Relaxed point defects in AgCd2GaS4 (I-42m)

Each is one defect in a periodic cell, named by the atoms that it adds and removes. Nearby atoms may have rearranged, and its site needn't be the most stable one. Unless it was free, the lattice is the bulk crystal's, which may come from another functional.

S in place of one Ga atom (Ag6Cd12Ga5S25, charge +2, atomic moments summing to 0.7 μB), loosely relaxed in r2SCAN:
48
Lattice="2.9138 -8.7413 -5.5187 2.9138 8.7413 -5.5187 8.7413 -2.9138 5.5187" pbc="T T T"
Cd 5.928 -2.989 -8.327
Cd 5.833 2.909 -8.249
S 7.18 -4.491 -6.759
S 10.348 -1.363 -6.78
S 7.311 1.356 -6.836
S 4.487 4.479 -6.798
S 4.595 -1.319 -6.61
Ag 8.864 -3.007 -5.581
Ga 5.822 -5.843 -5.508
S 5.846 -0.101 -5.51
Ga 11.673 -0.009 -5.499
Ga 5.828 5.817 -5.522
S 7.121 -1.351 -4.436
S 7.178 -7.178 -4.254
S 10.315 1.356 -4.276
S 4.485 7.175 -4.25
S 4.479 -4.495 -4.245
S 10.369 -4.516 -4.171
S 13.021 -1.35 -4.209
S 4.308 1.432 -4.223
S 7.157 4.475 -4.241
Cd 5.912 -8.808 -2.803
Cd 8.741 -5.871 -2.764
Cd 11.625 -2.845 -2.761
Cd 8.766 0.084 -2.776
Cd 5.808 2.909 -2.773
Cd 8.748 5.791 -2.766
Cd 5.737 -2.951 -2.72
Cd 2.85 -0.007 -2.717
S 10.082 -7.417 -1.274
S 7.413 -4.227 -1.346
S 4.247 -1.55 -1.275
S 10.028 -1.556 -1.314
S 7.386 1.579 -1.29
S 10.096 4.235 -1.288
S 1.55 1.577 -1.249
Ag 5.849 -5.758 -0.067
Ga 8.712 -2.902 0
Ag 5.853 0.009 -0.001
Ag 11.557 0.069 0.004
Ga 8.758 2.918 -0.012
Ag 11.627 5.821 -0.021
Ag 11.582 -5.876 0.087
S 10.066 -4.239 1.261
S 7.379 -1.582 1.278
S 10.049 1.594 1.344
Cd 8.751 -5.842 2.751
Cd 8.715 -0.039 2.775

Ag in place of one S atom (Ag7Cd12Ga6S23, charge +1), relaxed in r2SCAN:
48
Lattice="2.9138 -8.7413 -5.5187 2.9138 8.7413 -5.5187 8.7413 -2.9138 5.5187" pbc="T T T"
Cd 5.806 -2.944 -8.291
S 7.15 -4.506 -6.814
S 4.454 -1.377 -6.821
S 10.257 -1.339 -6.83
S 4.505 4.44 -6.83
Ag 7.449 1.629 -6.501
Ga 5.779 -0.041 -5.569
Ga 11.627 -0.019 -5.56
Ga 5.816 -5.844 -5.544
Ag 2.895 -2.954 -5.485
Ag 8.715 -2.943 -5.534
Ag 2.916 2.922 -5.497
S 10.309 -4.491 -4.265
S 12.952 -1.375 -4.268
S 7.156 -1.333 -4.283
S 4.484 1.316 -4.262
S 4.467 7.124 -4.264
S 7.143 -7.169 -4.232
S 4.49 -4.521 -4.229
S 10.28 1.296 -4.242
S 7.135 4.443 -4.248
Cd 5.803 -8.78 -2.846
Cd 2.869 -5.863 -2.845
Cd 8.771 -5.854 -2.795
Cd 5.799 -2.885 -2.796
Cd 11.621 -2.935 -2.762
Cd 2.894 -0.017 -2.774
Cd 11.657 2.889 -2.761
Cd 8.72 5.819 -2.753
Cd 8.692 -0.035 -2.738
Cd 5.795 2.864 -2.742
S 7.47 -4.18 -1.382
S 10.062 -7.421 -1.284
S 4.248 -1.578 -1.284
S 10.106 -1.547 -1.285
S 1.563 1.559 -1.294
S 7.389 1.562 -1.281
S 10.071 4.23 -1.305
Ga 2.913 -2.937 -0.042
Ga 8.769 -2.875 -0.013
Ag 5.821 -0.004 0.014
Ga 8.735 2.904 -0.008
Ag 6.24 -5.435 0.366
S 10.059 -4.266 1.267
S 7.386 -1.598 1.279
S 10.06 1.562 1.275
Cd 8.727 -0.016 2.747
Ag 8.731 -2.932 5.482

Ag in place of one S atom (Ag7Cd12Ga6S23, charge +3), loosely relaxed in r2SCAN:
48
Lattice="2.9138 -8.7413 -5.5187 2.9138 8.7413 -5.5187 8.7413 -2.9138 5.5187" pbc="T T T"
Ag 5.685 -0.145 -8.597
Cd 5.902 -3.112 -8.27
S 7.254 -4.52 -6.781
S 4.486 -1.353 -6.791
S 10.291 -1.401 -6.78
S 4.469 4.468 -6.808
Ga 5.858 -5.779 -5.519
Ag 8.735 -2.959 -5.502
Ga 5.488 -0.339 -5.08
S 12.958 -1.308 -4.251
S 4.509 7.116 -4.272
S 7.209 -7.031 -4.189
S 10.353 -4.448 -4.228
S 4.634 -4.331 -4.246
S 7.24 -1.321 -4.213
S 10.304 1.296 -4.235
S 4.464 1.378 -4.2
S 7.133 4.455 -4.248
Cd 6.305 -9.043 -3.179
Cd 2.66 -5.328 -3.22
Cd 8.745 5.766 -2.756
Cd 8.837 -5.764 -2.716
Cd 11.467 -2.822 -2.713
Cd 2.88 0.037 -2.658
Cd 8.74 0.07 -2.668
Cd 5.906 2.868 -2.707
Cd 5.934 -2.867 -2.615
S 10.094 -7.405 -1.275
S 1.587 1.668 -1.256
S 10.079 4.223 -1.283
S 7.503 -4.22 -1.249
S 4.288 -1.531 -1.244
S 10.068 -1.49 -1.192
S 7.403 1.571 -1.193
Ga 8.684 -8.708 -0.096
Ga 2.97 -2.967 -0.099
Ag 11.647 0.047 0.009
Ga 8.76 2.926 0.04
Ga 8.765 -2.864 0.067
Ag 5.818 0.037 0.124
Ag 11.539 -5.892 0.159
Ag 6.155 -5.518 0.393
S 10.109 -4.211 1.339
S 7.378 -1.581 1.328
S 10.082 1.579 1.306
Cd 8.717 -5.815 2.737
Cd 8.726 0.008 2.737
Ag 8.75 -2.889 5.204

Ag in place of one S atom (Ag7Cd12Ga6S23, charge -1), relaxed in r2SCAN:
48
Lattice="2.9138 -8.7413 -5.5187 2.9138 8.7413 -5.5187 8.7413 -2.9138 5.5187" pbc="T T T"
Ag 5.798 -0.024 -10.975
Cd 5.761 -2.921 -8.334
Ag 6.21 0.323 -8.21
S 7.121 -4.527 -6.871
S 4.165 -1.65 -6.776
S 10.197 -1.233 -6.846
S 4.686 4.409 -6.849
Ga 5.677 -0.1 -5.805
Ag 8.666 -2.895 -5.597
Ag 2.982 2.958 -5.591
Ga 5.825 -5.83 -5.499
Ga 11.64 -0.087 -5.497
Ga 5.812 5.861 -5.491
S 7.093 -1.293 -4.355
S 7.158 -7.193 -4.251
S 10.288 -4.475 -4.345
S 4.483 1.285 -4.334
S 4.467 -4.547 -4.189
S 10.315 1.342 -4.227
S 7.2 4.477 -4.245
S 13.016 -1.272 -4.131
S 4.549 7.188 -4.128
Cd 8.742 -5.794 -2.83
Cd 11.649 -2.95 -2.804
Cd 5.842 -2.883 -2.831
Cd 2.939 0.025 -2.763
Cd 8.69 -0.041 -2.824
Cd 5.781 2.88 -2.84
Cd 11.726 2.827 -2.72
Cd 8.686 5.889 -2.738
Cd 5.957 -7.821 -1.997
Cd 3.848 -5.796 -1.966
S 9.979 -7.466 -1.338
S 7.469 -4.172 -1.321
S 4.259 -1.576 -1.289
S 10.097 -1.541 -1.319
S 1.561 1.566 -1.272
S 7.372 1.565 -1.347
S 10.085 4.243 -1.33
Ag 5.838 -5.863 -0.088
Ga 8.719 2.903 -0.071
Ga 8.779 -2.87 -0.006
Ag 5.825 -0.005 -0.005
Ag 11.446 -6.058 0.146
S 10.05 1.54 1.196
S 10.054 -4.232 1.331
S 7.405 -1.573 1.291
Cd 8.75 0.008 2.765

Ag in place of one S atom (Ag7Cd12Ga6S23, charge -3), loosely relaxed in r2SCAN:
48
Lattice="2.9138 -8.7413 -5.5187 2.9138 8.7413 -5.5187 8.7413 -2.9138 5.5187" pbc="T T T"
Ag 5.778 0.013 -10.865
Cd 5.765 -2.867 -8.344
Ag 5.975 0.145 -7.963
S 10.138 -1.182 -7
S 7.166 -4.408 -6.861
S 4.695 4.323 -6.937
S 4.347 -1.468 -6.781
Ag 8.339 2.49 -5.693
Ga 5.845 -5.745 -5.572
Ag 8.755 -2.795 -5.571
Ga 11.508 -0.035 -5.569
Ag 3.055 2.971 -5.512
Ga 5.814 5.731 -5.513
Ga 6.402 0.583 -5.345
S 7.251 -7.106 -4.408
S 4.495 -4.398 -4.342
S 10.305 -4.444 -4.323
S 7.224 4.396 -4.258
S 12.903 -1.202 -4.24
S 10.228 1.37 -4.244
S 4.583 7.124 -4.237
S 7.209 -1.423 -4.115
S 4.384 1.328 -4.113
Cd 8.7 -5.736 -2.827
Cd 11.689 -2.918 -2.784
Cd 5.771 2.908 -2.764
Cd 5.888 -3.006 -2.719
Cd 8.794 -0.094 -2.721
Cd 2.88 -0.024 -2.665
Cd 11.687 2.767 -2.721
Cd 8.648 5.846 -2.747
Cd 5.754 -7.895 -2.409
Cd 3.701 -5.958 -2.427
S 9.938 -7.443 -1.391
S 4.257 -1.655 -1.278
S 7.418 1.569 -1.314
S 10.098 4.258 -1.307
S 7.406 -4.337 -1.154
S 10.15 -1.592 -1.205
S 1.525 1.607 -1.237
Ag 11.468 -5.908 -0.121
Ag 5.86 -0.081 -0.056
Ga 8.773 -2.952 0.019
Ga 8.732 2.926 -0.042
S 10.061 1.55 1.208
S 7.412 -1.611 1.314
S 10.06 -4.297 1.364
Cd 8.735 0.02 2.761

Ag in place of one S atom (Ag7Cd12Ga6S23, charge +2, atomic moments summing to 0.5 μB), loosely relaxed in r2SCAN:
48
Lattice="2.9138 -8.7413 -5.5187 2.9138 8.7413 -5.5187 8.7413 -2.9138 5.5187" pbc="T T T"
Ag 5.826 0.004 -10.953
Cd 5.813 -3.067 -8.286
Ag 6.095 0.267 -8.021
S 7.183 -4.533 -6.804
S 4.421 -1.408 -6.824
S 10.299 -1.373 -6.766
S 4.496 4.484 -6.788
Ga 5.821 -5.841 -5.542
Ag 8.71 -2.96 -5.53
Ga 5.7 -0.109 -5.425
S 10.308 -4.497 -4.272
S 7.206 -1.301 -4.285
S 4.495 1.369 -4.264
S 7.175 -7.123 -4.223
S 4.558 -4.431 -4.248
S 12.94 -1.344 -4.203
S 10.314 1.336 -4.234
S 7.16 4.48 -4.238
S 4.48 7.106 -4.214
Cd 6.04 -8.863 -2.91
Cd 2.83 -5.611 -2.933
Cd 8.787 -5.82 -2.761
Cd 2.903 0.031 -2.751
Cd 11.498 -2.919 -2.748
Cd 5.864 -2.84 -2.741
Cd 8.728 0.035 -2.737
Cd 5.859 2.893 -2.749
Cd 8.764 5.798 -2.737
S 10.08 -7.426 -1.297
S 7.472 -4.186 -1.347
S 4.267 -1.531 -1.281
S 10.08 -1.511 -1.263
S 1.552 1.56 -1.253
S 7.403 1.579 -1.27
S 10.117 4.254 -1.258
Ga 2.97 -2.922 -0.053
Ga 8.712 -8.712 -0.04
Ga 8.758 -2.866 -0.001
Ag 5.839 0.033 0.033
Ag 11.649 0.03 0.007
Ga 8.756 2.916 -0.008
Ag 11.56 -5.901 0.101
Ag 6.168 -5.491 0.326
S 10.091 -4.222 1.281
S 7.377 -1.59 1.283
S 10.046 1.542 1.275
Cd 8.731 -0.045 2.749
Cd 8.753 -5.805 2.759

Ag in place of one S atom (Ag7Cd12Ga6S23, charge -2, atomic moments summing to 0.6 μB), relaxed in r2SCAN:
48
Lattice="2.9138 -8.7413 -5.5187 2.9138 8.7413 -5.5187 8.7413 -2.9138 5.5187" pbc="T T T"
Ag 5.79 0.007 -10.748
Cd 5.76 -2.881 -8.376
Ag 5.977 0.209 -7.548
S 10.204 -1.189 -7.023
S 7.179 -4.373 -6.858
S 4.661 4.38 -6.942
S 4.374 -1.473 -6.806
Ag 8.2 2.324 -5.868
Ga 5.867 -5.734 -5.598
Ag 8.783 -2.748 -5.6
Ga 11.552 0.01 -5.602
Ag 3.072 2.927 -5.572
Ga 5.836 5.763 -5.528
Ga 6.454 0.617 -4.996
S 7.257 -7.089 -4.403
S 4.544 -4.377 -4.323
S 10.288 -4.449 -4.337
S 10.225 1.383 -4.319
S 7.237 4.382 -4.344
S 12.913 -1.197 -4.231
S 4.607 7.153 -4.206
S 7.232 -1.438 -4.061
S 4.379 1.342 -4.062
Cd 8.717 -5.741 -2.805
Cd 11.679 -2.951 -2.804
Cd 5.804 2.972 -2.76
Cd 8.667 5.81 -2.789
Cd 5.674 -8.143 -2.684
Cd 3.411 -5.994 -2.738
Cd 8.874 -0.072 -2.713
Cd 11.634 2.796 -2.741
Cd 5.888 -2.993 -2.649
Cd 2.838 -0.01 -2.637
S 10.016 -7.408 -1.377
S 4.258 -1.61 -1.271
S 7.441 1.583 -1.345
S 10.106 4.282 -1.285
S 10.153 -1.641 -1.214
S 1.511 1.627 -1.21
S 7.356 -4.403 -1.138
Ag 5.896 -0.039 -0.071
Ag 11.491 -5.884 0.019
Ga 8.738 -2.976 0.008
Ga 8.739 2.927 -0.045
S 10.084 1.534 1.177
S 7.407 -1.608 1.29
S 10.048 -4.279 1.369
Cd 8.748 0.012 2.728

Ag in place of one Ga atom (Ag7Cd12Ga5S24, charge -2), relaxed in r2SCAN:
48
Lattice="2.9138 -8.7413 -5.5187 2.9138 8.7413 -5.5187 8.7413 -2.9138 5.5187" pbc="T T T"
Cd 5.758 -2.909 -8.303
S 4.347 -1.464 -6.922
S 10.306 -1.333 -6.852
S 7.295 1.459 -6.924
S 7.138 -4.432 -6.801
S 4.513 4.484 -6.825
Ga 5.819 -5.766 -5.521
Ag 8.745 -2.89 -5.515
Ag 14.532 -2.94 -5.455
Ag 5.833 -0.021 -5.53
Ga 11.611 -0.015 -5.523
Ag 2.973 2.942 -5.478
Ga 5.836 5.806 -5.516
S 7.206 -7.144 -4.323
S 10.284 -4.514 -4.298
S 4.491 -4.419 -4.259
S 12.95 -1.32 -4.227
S 10.305 1.32 -4.212
S 7.161 4.478 -4.208
S 4.504 7.137 -4.235
S 7.294 -1.462 -4.104
S 4.374 1.434 -4.099
Cd 5.823 -8.674 -2.811
Cd 2.975 -5.835 -2.797
Cd 8.723 -5.815 -2.787
Cd 11.637 -2.974 -2.781
Cd 11.654 2.887 -2.754
Cd 5.897 -2.928 -2.729
Cd 8.769 -0.093 -2.721
Cd 2.919 0.064 -2.693
Cd 5.762 2.909 -2.731
S 10.021 -7.434 -1.311
S 4.252 -1.605 -1.274
S 7.428 1.576 -1.328
S 10.075 4.239 -1.28
S 7.464 -4.28 -1.218
S 10.158 -1.595 -1.222
S 1.514 1.599 -1.199
Ag 11.578 -5.835 -0.079
Ag 5.867 -0.021 -0.066
Ag 5.828 -5.822 -0.02
Ga 8.809 -2.926 0.023
Ga 8.721 2.89 -0.011
S 10.047 1.538 1.237
S 7.426 -1.591 1.283
S 10.096 -4.254 1.356
Cd 5.828 -2.919 2.749
Cd 8.748 0.003 2.77

Ag in place of one Ga atom (Ag7Cd12Ga5S24, charge -1, atomic moments summing to 0.8 μB), relaxed in r2SCAN:
48
Lattice="2.9138 -8.7413 -5.5187 2.9138 8.7413 -5.5187 8.7413 -2.9138 5.5187" pbc="T T T"
Cd 5.765 -2.895 -8.317
S 4.339 -1.458 -6.918
S 7.321 1.433 -6.922
S 7.139 -4.427 -6.81
S 10.299 -1.338 -6.841
S 4.509 4.46 -6.815
Ga 5.826 -5.773 -5.524
Ag 8.718 -2.871 -5.502
Ag 14.534 -2.934 -5.461
Ag 5.827 -0.011 -5.542
Ga 11.618 -0.016 -5.527
Ag 2.982 2.907 -5.461
Ga 5.833 5.798 -5.514
S 7.211 -7.143 -4.326
S 10.269 -4.504 -4.3
S 4.492 -4.432 -4.254
S 12.956 -1.324 -4.226
S 10.313 1.331 -4.223
S 7.166 4.468 -4.219
S 4.504 7.14 -4.244
S 7.266 -1.388 -4.107
S 4.392 1.379 -4.078
Cd 5.847 -8.691 -2.835
Cd 2.973 -5.849 -2.792
Cd 8.725 -5.829 -2.782
Cd 11.631 -2.967 -2.798
Cd 8.737 5.818 -2.766
Cd 5.866 -2.921 -2.73
Cd 2.881 0.03 -2.669
Cd 8.798 -0.043 -2.704
Cd 5.782 2.922 -2.727
Cd 11.66 2.887 -2.749
S 10.029 -7.43 -1.305
S 7.456 -4.254 -1.253
S 4.247 -1.604 -1.271
S 7.421 1.577 -1.315
S 10.081 4.243 -1.282
S 10.151 -1.598 -1.229
S 1.52 1.603 -1.207
Ag 11.591 -5.847 -0.059
Ag 5.863 -0.025 -0.059
Ag 5.852 -5.82 -0.032
Ga 8.789 -2.921 0.032
Ga 8.729 2.9 -0.018
S 10.055 1.535 1.242
S 10.091 -4.261 1.338
S 7.415 -1.587 1.287
Cd 8.739 0 2.771

Cd in place of one S atom (Ag6Cd13Ga6S23, charge -2), loosely relaxed in r2SCAN:
48
Lattice="2.9138 -8.7413 -5.5187 2.9138 8.7413 -5.5187 8.7413 -2.9138 5.5187" pbc="T T T"
Cd 5.76 -2.781 -8.296
S 10.052 -1.102 -7.023
S 7.194 -4.368 -6.915
S 4.844 4.161 -6.92
S 4.369 -1.358 -6.753
Cd 7.479 1.591 -6.352
Ga 5.877 -5.684 -5.633
Ag 8.731 -2.744 -5.563
Ga 11.443 0.041 -5.618
Ag 14.528 -2.941 -5.484
Ag 3.072 3.004 -5.51
Ga 5.876 5.618 -5.508
Ga 5.71 0.08 -5.396
S 7.279 -7.083 -4.498
S 4.462 -4.441 -4.358
S 12.772 -1.363 -4.406
S 4.507 7.04 -4.357
S 10.302 -4.428 -4.335
S 7.036 -1.467 -4.116
S 10.315 1.33 -4.093
S 7.244 4.429 -4.106
S 4.237 1.257 -3.997
Cd 3.322 -6.497 -3.263
Cd 5.492 -8.339 -3.151
Cd 8.738 -5.811 -2.874
Cd 8.679 -0.124 -2.769
Cd 5.771 2.83 -2.77
Cd 5.747 -3.071 -2.68
Cd 11.63 -2.899 -2.744
Cd 8.653 5.914 -2.601
Cd 2.764 -0.115 -2.525
Cd 11.816 2.66 -2.546
S 9.97 -7.397 -1.335
S 7.594 -4.164 -1.319
S 7.425 1.561 -1.305
S 10.111 4.204 -1.339
S 4.26 -1.669 -1.194
S 10.158 -1.499 -1.201
S 1.501 1.666 -1.232
Ag 11.502 -5.812 -0.065
Ag 5.936 -0.109 -0.047
Ga 8.743 2.933 -0.037
Ga 8.852 -2.877 0.073
Ag 6.251 -5.511 0.224
S 10.082 1.599 1.25
S 10.019 -4.329 1.416
S 7.416 -1.626 1.36
Cd 8.718 0.062 2.744

Cd in place of one S atom (Ag6Cd13Ga6S23, charge -4), loosely relaxed in r2SCAN:
48
Lattice="2.9138 -8.7413 -5.5187 2.9138 8.7413 -5.5187 8.7413 -2.9138 5.5187" pbc="T T T"
Ag 5.732 -0.069 -10.247
Cd 5.8 -2.19 -8.166
Cd 6.445 0.547 -7.535
S 7.097 -4.321 -6.994
S 10.268 -1.494 -6.994
S 4.391 4.504 -6.821
Ag 8.219 2.376 -6.484
S 4.05 -1.562 -6.196
Ga 5.861 -5.755 -5.699
Ga 11.339 0.042 -5.698
Ag 8.621 -2.832 -5.556
Ga 5.688 -0.084 -5.269
Ag 3.045 2.913 -5.293
S 7.413 -7.017 -4.601
S 4.539 -4.412 -4.461
S 9.976 1.469 -4.453
S 7.395 4.152 -4.469
S 12.765 -0.906 -4.311
S 4.973 7.039 -4.279
S 10.51 -4.228 -4.201
S 7.225 -1.398 -3.979
S 4.403 1.309 -3.833
Cd 8.807 -5.6 -3
Cd 6.073 -8.414 -2.854
Cd 3.053 -5.696 -2.756
Cd 5.948 -3.178 -2.801
Cd 11.423 2.78 -2.781
Cd 8.77 5.655 -2.843
Cd 8.881 -0.007 -2.682
Cd 5.91 3.031 -2.714
Cd 12.244 -2.826 -2.608
Cd 2.755 -0.115 -2.555
S 9.794 -7.502 -1.616
S 4.353 -1.763 -1.441
S 7.479 -4.404 -1.21
S 10.221 -1.584 -1.21
S 7.544 1.675 -1.22
S 1.424 1.533 -1.13
S 10.206 4.347 -1.148
Ag 5.88 -0.142 -0.19
Ag 11.086 -6.126 -0.083
Ga 3.078 -3.114 -0.084
Ga 8.79 -2.924 -0.041
Ga 8.837 3.019 0.121
S 7.429 -1.596 1.251
S 9.922 -4.291 1.415
S 10.179 1.747 1.466
Cd 8.814 0.012 2.743

Cd in place of one S atom (Ag6Cd13Ga6S23, charge +1, atomic moments summing to 0.6 μB), relaxed in r2SCAN:
48
Lattice="2.9138 -8.7413 -5.5187 2.9138 8.7413 -5.5187 8.7413 -2.9138 5.5187" pbc="T T T"
Cd 5.788 -2.889 -8.271
S 7.167 -4.46 -6.855
S 10.241 -1.349 -6.855
S 4.439 -1.364 -6.774
S 4.498 4.407 -6.82
Cd 7.392 1.541 -6.725
Ga 5.845 -5.798 -5.591
Ag 8.7 -2.93 -5.506
Ag 2.911 2.908 -5.46
Ga 5.821 5.776 -5.547
Ga 5.721 -0.034 -5.413
S 7.282 -7.089 -4.377
S 10.333 -4.454 -4.267
S 4.561 -4.406 -4.311
S 12.941 -1.36 -4.27
S 4.494 7.128 -4.256
S 7.142 -1.384 -4.206
S 10.266 1.258 -4.242
S 7.125 4.404 -4.246
S 4.367 1.292 -4.131
Cd 6.034 -8.769 -3.058
Cd 2.817 -5.628 -3.072
Cd 8.795 -5.807 -2.795
Cd 8.715 5.779 -2.754
Cd 5.829 -2.911 -2.703
Cd 11.639 -2.926 -2.723
Cd 8.694 -0.075 -2.719
Cd 2.817 -0.045 -2.667
Cd 5.776 2.838 -2.731
Cd 11.617 2.855 -2.748
S 10.046 -7.424 -1.303
S 7.487 -4.216 -1.319
S 4.239 -1.602 -1.251
S 7.422 1.575 -1.295
S 10.084 4.234 -1.287
S 10.105 -1.564 -1.245
S 1.525 1.592 -1.237
Ga 8.698 -8.771 -0.069
Ag 11.586 -5.844 -0.008
Ga 8.781 -2.899 0.031
Ag 5.894 -0.05 -0.039
Ga 8.739 2.912 0.003
Ag 11.638 5.797 0.008
Ag 6.158 -5.54 0.313
S 10.048 -4.296 1.319
S 7.391 -1.615 1.307
S 10.07 1.581 1.288
Cd 8.735 -0.004 2.743

Cd in place of one S atom (Ag6Cd13Ga6S23, charge -1, atomic moments summing to 0.5 μB), loosely relaxed in r2SCAN:
48
Lattice="2.9138 -8.7413 -5.5187 2.9138 8.7413 -5.5187 8.7413 -2.9138 5.5187" pbc="T T T"
Cd 5.764 -2.795 -8.279
S 10.083 -1.112 -7.022
S 7.206 -4.373 -6.911
S 4.777 4.192 -6.948
S 4.446 -1.303 -6.74
Cd 7.429 1.613 -6.361
Ga 5.89 -5.69 -5.636
Ag 8.747 -2.764 -5.585
Ga 11.504 0.017 -5.632
Ga 5.823 5.651 -5.55
Ag 14.524 -2.944 -5.497
Ag 3.05 2.995 -5.52
Ga 5.759 0.058 -5.303
S 7.28 -7.086 -4.482
S 4.479 -4.418 -4.381
S 12.814 -1.369 -4.373
S 10.316 -4.418 -4.316
S 4.488 7.063 -4.345
S 7.075 -1.487 -4.1
S 10.299 1.273 -4.134
S 7.176 4.432 -4.147
S 4.245 1.256 -4.01
Cd 3.348 -6.433 -3.287
Cd 5.521 -8.366 -3.142
Cd 8.753 -5.814 -2.873
Cd 5.764 2.815 -2.757
Cd 5.739 -3.056 -2.676
Cd 11.638 -2.908 -2.718
Cd 8.681 -0.136 -2.727
Cd 11.771 2.687 -2.607
Cd 8.637 5.893 -2.65
Cd 2.751 -0.107 -2.545
S 10.095 4.211 -1.355
S 10.004 -7.389 -1.328
S 7.542 -4.212 -1.309
S 7.433 1.568 -1.303
S 4.243 -1.656 -1.207
S 10.136 -1.541 -1.183
S 1.507 1.664 -1.229
Ag 11.546 -5.777 -0.072
Ag 5.928 -0.099 -0.059
Ga 8.746 2.938 -0.026
Ga 8.805 -2.904 0.071
Ag 6.248 -5.492 0.362
S 7.399 -1.623 1.347
S 10.088 1.605 1.259
S 10.017 -4.33 1.387
Cd 8.726 0.048 2.734

Cd in place of one S atom (Ag6Cd13Ga6S23, charge -3, atomic moments summing to 0.6 μB), loosely relaxed in r2SCAN:
48
Lattice="2.9138 -8.7413 -5.5187 2.9138 8.7413 -5.5187 8.7413 -2.9138 5.5187" pbc="T T T"
Ag 5.798 0.03 -10.713
Cd 5.788 -2.732 -8.272
Cd 6.338 0.418 -7.891
S 10.315 -1.419 -6.993
S 7.184 -4.377 -6.888
S 4.429 4.503 -6.864
S 4.42 -1.366 -6.596
Ag 7.846 2.072 -6.063
Ga 5.871 -5.737 -5.603
Ga 11.456 0.008 -5.609
Ag 8.728 -2.78 -5.532
Ga 5.828 5.69 -5.483
Ag 3.04 2.919 -5.428
Ga 6.088 0.251 -5.224
S 7.39 -7.032 -4.511
S 4.548 -4.332 -4.41
S 10.047 1.436 -4.424
S 7.281 4.208 -4.433
S 10.401 -4.358 -4.26
S 12.874 -1.077 -4.246
S 4.68 7.121 -4.179
S 7.198 -1.465 -3.987
S 4.353 1.303 -3.965
Cd 8.714 5.65 -2.871
Cd 8.758 -5.659 -2.843
Cd 11.495 2.811 -2.845
Cd 5.843 2.944 -2.75
Cd 3.207 -5.659 -2.681
Cd 11.842 -2.851 -2.723
Cd 8.847 -0.026 -2.737
Cd 5.877 -3.098 -2.625
Cd 2.805 -0.087 -2.579
Cd 6.151 -8.127 -2.542
S 9.933 -7.424 -1.422
S 4.258 -1.691 -1.263
S 7.477 1.605 -1.278
S 10.17 -1.575 -1.22
S 1.502 1.605 -1.189
S 10.148 4.291 -1.229
S 7.428 -4.39 -1.123
Ag 11.437 -5.86 -0.172
Ag 5.913 -0.118 -0.103
Ga 8.783 -2.943 -0.015
Ga 8.778 2.959 0.02
S 7.431 -1.624 1.297
S 10.097 1.608 1.314
S 10.042 -4.291 1.352
Cd 8.734 0.009 2.768

Cd in place of one Ag atom (Ag5Cd13Ga6S24, charge +1), relaxed in r2SCAN:
48
Lattice="2.9138 -8.7413 -5.5187 2.9138 8.7413 -5.5187 8.7413 -2.9138 5.5187" pbc="T T T"
Cd 5.808 -2.935 -8.234
S 7.154 -4.515 -6.799
S 10.322 -1.365 -6.796
S 4.491 -1.334 -6.798
S 7.165 1.335 -6.79
S 4.475 4.496 -6.798
Ga 5.829 -5.829 -5.488
Ag 8.716 -2.923 -5.522
Ga 5.829 -0.003 -5.507
S 7.166 -7.181 -4.238
S 4.477 -4.496 -4.237
S 10.315 -4.485 -4.243
S 13.007 -1.358 -4.22
S 7.16 -1.345 -4.232
S 4.491 1.344 -4.24
S 10.321 1.31 -4.246
S 7.139 4.495 -4.237
S 4.474 7.181 -4.219
Cd 8.737 -5.825 -2.76
Cd 5.828 -2.919 -2.756
Cd 2.938 -0.027 -2.799
Cd 8.737 -0.015 -2.765
Cd 5.827 2.902 -2.754
Cd 5.855 -8.719 -2.719
Cd 2.936 -5.809 -2.722
Cd 11.622 -2.941 -2.723
S 10.084 -7.412 -1.286
S 7.4 -4.258 -1.281
S 4.251 -1.568 -1.277
S 10.078 -1.571 -1.279
S 1.562 1.56 -1.296
S 7.433 1.594 -1.294
S 10.094 4.263 -1.3
Ga 8.739 -8.745 -0.025
Ag 5.826 -5.825 -0.002
Ag 11.654 -5.826 -0.013
Ga 2.915 -2.913 -0.022
Ga 8.74 -2.918 -0.009
Ag 5.846 0.015 -0.024
Ag 11.654 -0.01 -0.007
Ga 8.739 2.912 0.024
S 10.074 -4.255 1.277
S 7.404 -1.576 1.269
S 10.097 1.583 1.279
Cd 8.758 -5.86 2.714
Cd 5.808 -2.896 2.71
Cd 8.721 0.023 2.719
Cd 8.74 -2.916 5.513

Cd in place of one Ga atom (Ag6Cd13Ga5S24, charge -1), loosely relaxed in r2SCAN:
48
Lattice="2.9138 -8.7413 -5.5187 2.9138 8.7413 -5.5187 8.7413 -2.9138 5.5187" pbc="T T T"
Cd 5.789 -2.935 -8.328
S 4.348 -1.473 -6.94
S 7.304 1.469 -6.939
S 7.14 -4.443 -6.8
S 10.313 -1.333 -6.845
S 4.509 4.486 -6.822
Ga 5.82 -5.781 -5.519
Ag 8.761 -2.906 -5.548
Ag 14.539 -2.936 -5.477
Cd 5.828 -0.007 -5.52
Ga 11.625 -0.009 -5.528
Ag 2.942 2.949 -5.522
Ga 5.837 5.807 -5.516
S 7.198 -7.147 -4.307
S 10.285 -4.514 -4.286
S 4.494 -4.431 -4.255
S 12.96 -1.327 -4.235
S 10.312 1.32 -4.217
S 7.162 4.48 -4.211
S 4.5 7.143 -4.242
S 7.303 -1.473 -4.094
S 4.357 1.455 -4.086
Cd 5.847 -8.707 -2.823
Cd 2.942 -5.814 -2.814
Cd 8.727 -5.824 -2.779
Cd 11.621 -2.949 -2.801
Cd 11.65 2.894 -2.752
Cd 5.869 -2.948 -2.708
Cd 8.783 -0.054 -2.71
Cd 2.893 0.033 -2.683
Cd 5.796 2.93 -2.713
S 10.038 -7.427 -1.305
S 4.253 -1.598 -1.272
S 7.422 1.574 -1.311
S 10.076 4.242 -1.279
S 7.455 -4.279 -1.23
S 10.139 -1.602 -1.235
S 1.525 1.597 -1.213
Ag 5.843 -5.813 0.016
Ag 11.581 -5.845 -0.038
Ga 8.788 -2.925 0.028
Ag 5.857 -0.018 -0.048
Ga 8.728 2.899 -0.008
S 10.048 1.541 1.246
S 10.092 -4.257 1.343
S 7.417 -1.587 1.282
Cd 5.835 -2.92 2.752
Cd 8.742 -0.003 2.767
